Relaxed structures from a DFT study of SiH2SiH2 adsorbed on Co/Si-terminated CoSi2(110)

They can include metastable forms and reference structures, such as a clean host or a free molecule. Learned potentials proposed many of the starting structures, and made any amorphous part.

A slab (Co30H4Si62), relaxed in rev-vdW-DF2 with the first 54 atoms held:
96
Lattice="11.3475 0 0 -3.7825 10.6985 0 0 0 25" pbc="T T F"
Co 0 0 6
Si 6.935 0.446 6
Si 9.456 1.337 6
Co 5.043 1.783 6
Si 0.63 2.229 6
Si 3.152 3.12 6
Co -1.261 3.566 6
Si 5.674 4.012 6
Si 8.195 4.904 6
Co 3.783 5.349 6
Si -0.63 5.795 6
Si 1.891 6.687 6
Co -2.522 7.132 6
Si 4.413 7.578 6
Si 6.935 8.47 6
Co 2.522 8.915 6
Si -1.891 9.361 6
Si 0.63 10.253 6
Si 1.261 0.446 7.891
Co 8.195 0.892 7.891
Si 3.783 1.337 7.891
Si 6.304 2.229 7.891
Co 1.891 2.675 7.891
Si 8.826 3.12 7.891
Si 0 4.012 7.891
Co 6.935 4.458 7.891
Si 2.522 4.904 7.891
Si 5.043 5.795 7.891
Co 0.63 6.241 7.891
Si 7.565 6.687 7.891
Si -1.261 7.578 7.891
Co 5.674 8.024 7.891
Si 1.261 8.47 7.891
Si 3.782 9.361 7.891
Co -0.63 9.807 7.891
Si 6.304 10.253 7.891
Co 0 0 9.783
Si 6.935 0.446 9.783
Si 9.456 1.337 9.783
Co 5.043 1.783 9.783
Si 0.63 2.229 9.783
Si 3.152 3.12 9.783
Co -1.261 3.566 9.783
Si 5.674 4.012 9.783
Si 8.195 4.904 9.783
Co 3.783 5.349 9.783
Si -0.63 5.795 9.783
Si 1.891 6.687 9.783
Co -2.522 7.132 9.783
Si 4.413 7.578 9.783
Si 6.935 8.47 9.783
Co 2.522 8.915 9.783
Si -1.891 9.361 9.783
Si 0.63 10.253 9.783
Co 8.213 0.91 11.63
Co 1.888 2.684 11.616
Co -0.636 9.813 11.625
Si 1.243 0.44 11.687
Si 3.791 1.33 11.671
Si 6.3 2.207 11.696
Si -0.023 4.006 11.736
Co 6.944 4.447 11.72
Si 2.515 4.892 11.674
Si 5.012 5.773 11.717
Co 0.622 6.236 11.659
Si 7.553 6.689 11.669
Si -1.277 7.605 11.664
Co 5.644 8.008 11.669
Si 1.26 8.483 11.667
Si 3.765 9.379 11.697
Si 6.307 10.253 11.688
Si 8.881 3.123 11.753
Si 0.753 2.166 13.546
Si 5.566 3.983 13.505
Si 8.286 4.916 13.522
Si -0.632 5.901 13.549
Si 1.866 6.729 13.498
Co 8.8 7.151 13.519
Si 4.357 7.522 13.521
Si 6.946 8.483 13.512
Si -1.881 9.382 13.541
Si 0.573 10.215 13.548
Co 11.329 0.006 13.567
Si 6.974 0.459 13.553
Si 9.414 1.309 13.574
Co 5.035 1.742 13.551
Si 3.112 3.019 13.559
Co 3.646 5.278 13.649
Co 2.5 8.927 13.556
Co -1.182 3.514 13.736
H -1.033 3.353 15.331
Si 0.042 4.677 15.424
Si 2.413 4.731 15.615
H 2.876 3.563 16.443
H 2.586 5.917 16.532
H -0.646 5.237 16.634

A slab (Co30H4Si62), relaxed in rev-vdW-DF2 with the first 54 atoms held:
96
Lattice="11.3475 0 0 -3.7825 10.6985 0 0 0 25" pbc="T T F"
Co 0 0 6
Si 6.935 0.446 6
Si 9.456 1.337 6
Co 5.043 1.783 6
Si 0.63 2.229 6
Si 3.152 3.12 6
Co -1.261 3.566 6
Si 5.674 4.012 6
Si 8.195 4.904 6
Co 3.783 5.349 6
Si -0.63 5.795 6
Si 1.891 6.687 6
Co -2.522 7.132 6
Si 4.413 7.578 6
Si 6.935 8.47 6
Co 2.522 8.915 6
Si -1.891 9.361 6
Si 0.63 10.253 6
Si 1.261 0.446 7.891
Co 8.195 0.892 7.891
Si 3.783 1.337 7.891
Si 6.304 2.229 7.891
Co 1.891 2.675 7.891
Si 8.826 3.12 7.891
Si 0 4.012 7.891
Co 6.935 4.458 7.891
Si 2.522 4.904 7.891
Si 5.043 5.795 7.891
Co 0.63 6.241 7.891
Si 7.565 6.687 7.891
Si -1.261 7.578 7.891
Co 5.674 8.024 7.891
Si 1.261 8.47 7.891
Si 3.782 9.361 7.891
Co -0.63 9.807 7.891
Si 6.304 10.253 7.891
Co 0 0 9.783
Si 6.935 0.446 9.783
Si 9.456 1.337 9.783
Co 5.043 1.783 9.783
Si 0.63 2.229 9.783
Si 3.152 3.12 9.783
Co -1.261 3.566 9.783
Si 5.674 4.012 9.783
Si 8.195 4.904 9.783
Co 3.783 5.349 9.783
Si -0.63 5.795 9.783
Si 1.891 6.687 9.783
Co -2.522 7.132 9.783
Si 4.413 7.578 9.783
Si 6.935 8.47 9.783
Co 2.522 8.915 9.783
Si -1.891 9.361 9.783
Si 0.63 10.253 9.783
Co 1.864 2.629 11.648
Co 0.658 6.286 11.648
Co -0.63 9.807 11.628
Co 8.211 0.889 11.659
Si 3.799 1.325 11.698
Si 6.291 2.228 11.668
Si 8.831 3.144 11.658
Si 0.015 4.041 11.662
Co 6.935 4.458 11.659
Si 2.507 4.874 11.662
Si 5.038 5.771 11.658
Si 7.578 6.688 11.668
Si -1.277 7.59 11.698
Co 5.658 8.026 11.659
Si 3.759 9.351 11.724
Si 6.328 10.263 11.724
Si 1.217 0.396 11.765
Si 1.304 8.519 11.765
Si 6.944 0.533 13.495
Si 9.411 1.431 13.543
Si 0.619 2.199 13.548
Si 3.141 3.097 13.528
Co -1.225 3.598 13.51
Si 5.635 3.984 13.497
Si 8.234 4.931 13.497
Co 3.747 5.317 13.51
Si -0.62 5.819 13.528
Si 1.903 6.717 13.548
Si 4.458 7.485 13.543
Si 6.925 8.383 13.495
Co 5.045 1.76 13.57
Co -2.523 7.155 13.57
Si -1.805 9.385 13.613
Si 0.544 10.229 13.613
Co 2.543 9.005 13.745
Co 7.544 10.609 13.745
H 2.512 9.167 15.332
H 7.575 10.448 15.332
Si 4.238 8.936 15.363
Si 5.848 10.678 15.363
H 9.701 0.691 16.68
H 4.167 8.223 16.68

A slab (Co30H4Si62), relaxed in rev-vdW-DF2 with the first 54 atoms held:
96
Lattice="11.3475 0 0 -3.7825 10.6985 0 0 0 25" pbc="T T F"
Co 0 0 6
Si 6.935 0.446 6
Si 9.456 1.337 6
Co 5.043 1.783 6
Si 0.63 2.229 6
Si 3.152 3.12 6
Co -1.261 3.566 6
Si 5.674 4.012 6
Si 8.195 4.904 6
Co 3.783 5.349 6
Si -0.63 5.795 6
Si 1.891 6.687 6
Co -2.522 7.132 6
Si 4.413 7.578 6
Si 6.935 8.47 6
Co 2.522 8.915 6
Si -1.891 9.361 6
Si 0.63 10.253 6
Si 1.261 0.446 7.891
Co 8.195 0.892 7.891
Si 3.783 1.337 7.891
Si 6.304 2.229 7.891
Co 1.891 2.675 7.891
Si 8.826 3.12 7.891
Si 0 4.012 7.891
Co 6.935 4.458 7.891
Si 2.522 4.904 7.891
Si 5.043 5.795 7.891
Co 0.63 6.241 7.891
Si 7.565 6.687 7.891
Si -1.261 7.578 7.891
Co 5.674 8.024 7.891
Si 1.261 8.47 7.891
Si 3.782 9.361 7.891
Co -0.63 9.807 7.891
Si 6.304 10.253 7.891
Co 0 0 9.783
Si 6.935 0.446 9.783
Si 9.456 1.337 9.783
Co 5.043 1.783 9.783
Si 0.63 2.229 9.783
Si 3.152 3.12 9.783
Co -1.261 3.566 9.783
Si 5.674 4.012 9.783
Si 8.195 4.904 9.783
Co 3.783 5.349 9.783
Si -0.63 5.795 9.783
Si 1.891 6.687 9.783
Co -2.522 7.132 9.783
Si 4.413 7.578 9.783
Si 6.935 8.47 9.783
Co 2.522 8.915 9.783
Si -1.891 9.361 9.783
Si 0.63 10.253 9.783
Co 1.871 2.687 11.627
Co 6.954 4.445 11.627
Co 5.65 8.008 11.634
Co -0.606 9.822 11.634
Si 1.263 0.446 11.67
Co 8.197 0.898 11.674
Si 3.785 1.364 11.705
Si 6.286 2.233 11.707
Si 8.866 3.121 11.733
Si -0.04 4.012 11.734
Si 2.54 4.9 11.707
Si 5.041 5.768 11.706
Co 0.628 6.234 11.673
Si 7.563 6.686 11.67
Si -1.265 7.599 11.667
Si 1.278 8.467 11.694
Si 3.765 9.364 11.695
Si 6.309 10.232 11.667
Si 6.913 0.456 13.53
Si 0.656 2.196 13.542
Si 8.17 4.936 13.543
Si 1.911 6.675 13.531
Co 8.808 7.153 13.517
Si 4.422 7.572 13.541
Si 6.918 8.464 13.52
Si -1.875 9.366 13.52
Si 0.622 10.259 13.541
Co -3.764 10.677 13.517
Si 9.443 1.261 13.575
Co 5.024 1.817 13.586
Si 3.076 3.091 13.564
Si 5.75 4.042 13.565
Co 3.802 5.316 13.586
Si -0.615 5.872 13.577
Co 2.521 8.915 13.574
Co -1.261 3.566 13.702
Si 9.28 2.526 15.576
Si -0.454 4.606 15.577
H 7.962 2.859 16.195
H 0.864 4.272 16.194
H 10.137 1.822 16.584
H -1.31 5.308 16.587

A slab (Co30H4Si62), relaxed in rev-vdW-DF2 with the first 54 atoms held:
96
Lattice="11.3475 0 0 -3.7825 10.6985 0 0 0 25" pbc="T T F"
Co 0 0 6
Si 6.935 0.446 6
Si 9.456 1.337 6
Co 5.043 1.783 6
Si 0.63 2.229 6
Si 3.152 3.12 6
Co -1.261 3.566 6
Si 5.674 4.012 6
Si 8.195 4.904 6
Co 3.783 5.349 6
Si -0.63 5.795 6
Si 1.891 6.687 6
Co -2.522 7.132 6
Si 4.413 7.578 6
Si 6.935 8.47 6
Co 2.522 8.915 6
Si -1.891 9.361 6
Si 0.63 10.253 6
Si 1.261 0.446 7.891
Co 8.195 0.892 7.891
Si 3.783 1.337 7.891
Si 6.304 2.229 7.891
Co 1.891 2.675 7.891
Si 8.826 3.12 7.891
Si 0 4.012 7.891
Co 6.935 4.458 7.891
Si 2.522 4.904 7.891
Si 5.043 5.795 7.891
Co 0.63 6.241 7.891
Si 7.565 6.687 7.891
Si -1.261 7.578 7.891
Co 5.674 8.024 7.891
Si 1.261 8.47 7.891
Si 3.782 9.361 7.891
Co -0.63 9.807 7.891
Si 6.304 10.253 7.891
Co 0 0 9.783
Si 6.935 0.446 9.783
Si 9.456 1.337 9.783
Co 5.043 1.783 9.783
Si 0.63 2.229 9.783
Si 3.152 3.12 9.783
Co -1.261 3.566 9.783
Si 5.674 4.012 9.783
Si 8.195 4.904 9.783
Co 3.783 5.349 9.783
Si -0.63 5.795 9.783
Si 1.891 6.687 9.783
Co -2.522 7.132 9.783
Si 4.413 7.578 9.783
Si 6.935 8.47 9.783
Co 2.522 8.915 9.783
Si -1.891 9.361 9.783
Si 0.63 10.253 9.783
Co 8.217 0.913 11.623
Co 6.925 4.473 11.628
Co 5.653 8.008 11.613
Co -0.623 9.8 11.641
Si 1.256 0.404 11.678
Si 3.811 1.314 11.677
Si 6.314 2.238 11.687
Si 8.832 3.141 11.703
Si -0.001 4.03 11.661
Si 2.522 4.904 11.67
Si 5.018 5.788 11.721
Co 0.637 6.24 11.691
Si 7.568 6.702 11.699
Si -1.284 7.587 11.69
Si 1.279 8.499 11.683
Si 3.784 9.38 11.69
Si 6.294 10.234 11.678
Co 1.873 2.656 11.759
Si 3.3 3.132 13.422
Si 8.178 4.918 13.53
Si 1.919 6.769 13.493
Si 0.617 10.259 13.54
Co 7.532 10.617 13.529
Si 7.029 0.486 13.554
Si 9.449 1.352 13.576
Co 5.091 1.775 13.555
Si 0.546 2.113 13.562
Co -1.203 3.645 13.576
Si 5.722 4.05 13.571
Co 3.701 5.336 13.639
Si -0.669 5.873 13.571
Co 8.803 7.175 13.576
Si 4.44 7.59 13.566
Si 6.832 8.415 13.561
Co 2.537 8.96 13.558
Si -1.862 9.386 13.552
H 1.146 2.396 15.089
Si 0.306 3.936 15.276
Si 2.43 4.968 15.572
H 2.128 6.174 16.421
H 3.124 4.008 16.504
H -0.338 3.555 16.58

A slab (Co30H4Si62), relaxed in rev-vdW-DF2 with the first 54 atoms held:
96
Lattice="11.3475 0 0 -3.7825 10.6985 0 0 0 25" pbc="T T F"
Co 0 0 6
Si 6.935 0.446 6
Si 9.456 1.337 6
Co 5.043 1.783 6
Si 0.63 2.229 6
Si 3.152 3.12 6
Co -1.261 3.566 6
Si 5.674 4.012 6
Si 8.195 4.904 6
Co 3.783 5.349 6
Si -0.63 5.795 6
Si 1.891 6.687 6
Co -2.522 7.132 6
Si 4.413 7.578 6
Si 6.935 8.47 6
Co 2.522 8.915 6
Si -1.891 9.361 6
Si 0.63 10.253 6
Si 1.261 0.446 7.891
Co 8.195 0.892 7.891
Si 3.783 1.337 7.891
Si 6.304 2.229 7.891
Co 1.891 2.675 7.891
Si 8.826 3.12 7.891
Si 0 4.012 7.891
Co 6.935 4.458 7.891
Si 2.522 4.904 7.891
Si 5.043 5.795 7.891
Co 0.63 6.241 7.891
Si 7.565 6.687 7.891
Si -1.261 7.578 7.891
Co 5.674 8.024 7.891
Si 1.261 8.47 7.891
Si 3.782 9.361 7.891
Co -0.63 9.807 7.891
Si 6.304 10.253 7.891
Co 0 0 9.783
Si 6.935 0.446 9.783
Si 9.456 1.337 9.783
Co 5.043 1.783 9.783
Si 0.63 2.229 9.783
Si 3.152 3.12 9.783
Co -1.261 3.566 9.783
Si 5.674 4.012 9.783
Si 8.195 4.904 9.783
Co 3.783 5.349 9.783
Si -0.63 5.795 9.783
Si 1.891 6.687 9.783
Co -2.522 7.132 9.783
Si 4.413 7.578 9.783
Si 6.935 8.47 9.783
Co 2.522 8.915 9.783
Si -1.891 9.361 9.783
Si 0.63 10.253 9.783
Co 8.191 0.891 11.621
Co 6.936 4.466 11.64
Co 5.679 8.027 11.615
Co -0.635 9.796 11.636
Si 1.254 0.431 11.682
Si 3.806 1.319 11.703
Si 6.298 2.228 11.695
Co 1.907 2.673 11.685
Si 8.841 3.099 11.675
Si 0.004 4 11.672
Si 2.538 4.909 11.695
Si 5.038 5.806 11.693
Co 0.623 6.25 11.703
Si 7.587 6.701 11.722
Si -1.306 7.587 11.722
Si 1.273 8.49 11.702
Si 3.781 9.359 11.703
Si 6.312 10.256 11.683
Si -0.715 5.744 13.448
Si 0.561 2.213 13.494
Si 3.225 3.136 13.505
Si 5.703 4.002 13.547
Si 8.125 4.826 13.523
Si 1.982 6.725 13.491
Co 7.561 10.69 13.546
Si 7.016 0.474 13.562
Si 9.427 1.317 13.553
Co 5.072 1.759 13.579
Co 10.078 3.559 13.604
Co 3.809 5.36 13.567
Si 4.479 7.622 13.582
Si 6.863 8.479 13.56
Co 2.528 8.946 13.578
Si -1.879 9.384 13.554
Si 0.593 10.235 13.558
Co 8.813 7.148 13.706
H -2.352 7.317 15.318
Si 8.217 5.88 15.617
Si 9.675 4.022 15.859
H 7.024 6.236 16.448
H 8.853 2.996 16.585
H -0.475 4.293 16.727
